Relaxed surfaces of Nb4Sb4Fe4Co (P-43m)

Miller indices refer to the conventional cell with roughly a = 6.0 Å. A slab's termination, or an adsorbate's site, needn't be the most stable one. Unless it was free, the lattice is the bulk crystal's, which may come from another functional.

A (110) slab (3 Co, 12 Fe, 12 Nb and 12 Sb atoms, net moment 8.3 μB), relaxed in r2SCAN+rVV10 with the first 13 atoms held:
39
Lattice="5.9765 0 0 0 8.4521 0 0 0 25.3875" pbc="T T F"
Nb 1.464 4.226 11.616
Sb 4.5 4.226 11.634
Nb 1.464 0 11.701
Sb 4.5 0 11.683
Fe 2.988 2.113 11.658
Fe 2.988 6.339 11.658
Fe 0 0 13.771
Sb 1.477 2.088 13.771
Nb 4.512 2.071 13.771
Fe 0 4.226 13.771
Co 2.988 4.226 13.771
Sb 1.477 6.364 13.771
Nb 4.512 6.381 13.771
Sb 4.564 0 7.244
Sb 4.552 4.226 7.298
Nb 1.484 0 7.462
Fe 2.943 2.095 7.564
Nb 1.523 4.226 7.554
Fe 2.943 6.357 7.564
Co 2.997 0 9.495
Nb 4.513 2.163 9.5
Nb 4.513 6.29 9.5
Fe 0.023 0 9.584
Sb 1.438 2.136 9.589
Fe 0.025 4.226 9.556
Sb 1.438 6.316 9.589
Sb 4.466 0 15.812
Nb 1.451 0 15.895
Fe 3.017 2.124 15.87
Sb 4.531 4.226 15.89
Fe 3.017 6.328 15.87
Nb 1.507 4.226 16.019
Fe 5.88 0 17.888
Nb 4.528 2.135 17.897
Fe 0.047 4.226 17.949
Nb 4.528 6.318 17.897
Co 3.045 0 18.068
Sb 1.551 2.106 18.186
Sb 1.551 6.346 18.186

A (111) slab (3 Co, 12 Fe, 12 Nb and 12 Sb atoms, net moment 6.9 μB), relaxed in r2SCAN+rVV10 with the first 13 atoms held:
39
Lattice="8.4521 0 0 4.226 7.3197 0 0 0 24.2991" pbc="T T F"
Co 8.452 4.88 10.841
Nb 4.226 2.44 11.651
Nb 8.452 2.391 11.72
Nb 6.297 6.124 11.72
Nb 10.608 6.124 11.72
Fe 0 0 12.566
Fe 4.226 0 12.566
Fe 2.113 3.66 12.566
Fe 6.339 3.66 12.566
Sb 2.088 1.206 13.418
Sb 6.364 1.206 13.418
Sb 4.226 4.908 13.418
Sb 8.452 4.88 13.459
Co 0 0 7.29
Nb 2.055 1.187 8.338
Nb 6.397 1.187 8.338
Nb 4.226 4.946 8.338
Nb 8.452 4.88 8.344
Fe 4.226 2.44 9.093
Fe 8.452 2.436 9.172
Fe 6.336 6.102 9.172
Fe 10.568 6.102 9.172
Sb 4.226 0.063 9.916
Sb 2.168 3.628 9.916
Sb 6.284 3.628 9.916
Sb 0 0 10.039
Co 4.226 2.44 14.318
Nb 0 0 15.157
Nb 6.383 3.685 15.207
Nb 10.521 3.685 15.207
Nb 8.452 7.269 15.207
Fe 2.119 1.223 15.974
Fe 6.333 1.223 15.974
Fe 4.226 4.873 15.974
Fe 8.452 4.88 16.084
Sb 8.452 2.409 16.899
Sb 6.312 6.115 16.899
Sb 10.592 6.115 16.899
Sb 4.226 2.44 16.956

A (221) slab (6 Co, 24 Fe, 24 Nb and 24 Sb atoms, net moment 14.2 μB), relaxed in r2SCAN+rVV10 with the first 30 atoms held:
78
Lattice="8.4521 0 0 4.226 12.6781 0 0 0 26.7772" pbc="T T F"
Sb 2.138 5.618 11.419
Sb 6.315 5.618 11.419
Nb 8.452 11.96 11.374
Nb 4.226 11.931 11.454
Fe 2.113 0.704 11.922
Fe 6.339 0.704 11.922
Co 8.452 7.043 11.922
Sb 4.226 2.138 12.403
Sb 8.452 2.121 12.449
Nb 6.297 8.48 12.43
Nb 10.608 8.48 12.43
Fe 4.226 9.861 12.918
Fe 8.452 9.861 12.918
Nb 4.226 4.916 13.367
Nb 8.452 4.888 13.446
Sb 6.315 11.253 13.411
Sb 10.59 11.253 13.411
Co 4.226 0 13.915
Fe 2.113 6.339 13.915
Fe 6.339 6.339 13.915
Nb 2.071 1.437 14.423
Nb 6.381 1.437 14.423
Sb 4.226 7.772 14.395
Sb 8.452 7.756 14.442
Fe 4.226 2.817 14.911
Fe 8.452 2.817 14.911
Sb 2.088 4.21 15.403
Sb 6.364 4.21 15.403
Nb 8.452 10.523 15.439
Nb 4.226 10.551 15.359
Nb 8.452 0.676 7.539
Nb 4.226 0.73 7.65
Co 4.226 8.566 7.9
Fe 2.09 2.047 8.046
Fe 6.362 2.047 8.046
Sb 4.226 3.644 8.326
Sb 8.452 3.691 8.276
Nb 6.325 9.846 8.537
Nb 10.579 9.846 8.537
Fe 4.226 11.226 8.997
Fe 8.452 11.314 8.985
Nb 8.452 6.334 9.432
Sb 6.359 12.594 9.442
Sb 10.545 12.594 9.442
Nb 4.226 6.327 9.479
Co 8.452 1.449 9.845
Fe 6.333 7.728 9.978
Fe 10.571 7.728 9.978
Nb 2.16 2.874 10.419
Nb 6.292 2.874 10.419
Sb 8.452 9.178 10.365
Sb 4.226 9.131 10.478
Fe 4.226 4.251 10.943
Fe 8.452 4.264 10.96
Co 4.226 5.652 15.932
Fe 6.356 12.016 15.883
Fe 10.549 12.016 15.883
Sb 8.452 0.722 16.338
Sb 4.226 0.753 16.426
Nb 6.385 7.11 16.468
Nb 10.519 7.11 16.468
Fe 4.226 8.498 16.842
Fe 8.452 8.453 16.9
Nb 8.452 3.517 17.383
Nb 4.226 3.494 17.464
Sb 6.38 9.866 17.539
Sb 10.524 9.866 17.539
Fe 2.119 4.902 17.865
Fe 6.333 4.902 17.865
Co 4.226 11.24 17.96
Nb 6.388 12.663 18.243
Nb 10.516 12.663 18.243
Sb 8.452 6.312 18.435
Sb 4.226 6.373 18.475
Fe 8.452 1.253 18.808
Fe 4.226 1.384 18.968
Sb 2.062 2.739 19.387
Sb 6.39 2.739 19.387

A (100) slab (2 Co, 8 Fe, 8 Nb and 8 Sb atoms, net moment 8 μB), relaxed in r2SCAN+rVV10 with the first 10 atoms held:
26
Lattice="5.9765 0 0 0 5.9765 0 0 0 26.7331" pbc="T T F"
Sb 1.477 1.477 11.89
Nb 4.512 1.464 11.902
Nb 1.464 4.512 11.902
Sb 4.5 4.5 11.89
Fe 0 0 13.367
Fe 2.988 2.988 13.367
Nb 1.464 1.464 14.831
Sb 4.5 1.477 14.843
Sb 1.477 4.5 14.843
Nb 4.512 4.512 14.831
Fe 2.988 2.988 7.699
Sb 4.582 1.395 8.776
Sb 1.395 4.582 8.776
Nb 1.479 1.479 8.925
Nb 4.497 4.497 8.925
Co 2.988 2.988 10.337
Fe 2.988 0 10.429
Fe 0 2.988 10.429
Fe 2.988 0 16.323
Fe 0 2.988 16.323
Co 2.988 2.988 16.312
Nb 4.593 1.384 17.783
Nb 1.384 4.593 17.783
Sb 1.603 1.603 18.032
Sb 4.374 4.374 18.032
Fe 0 0 19.163
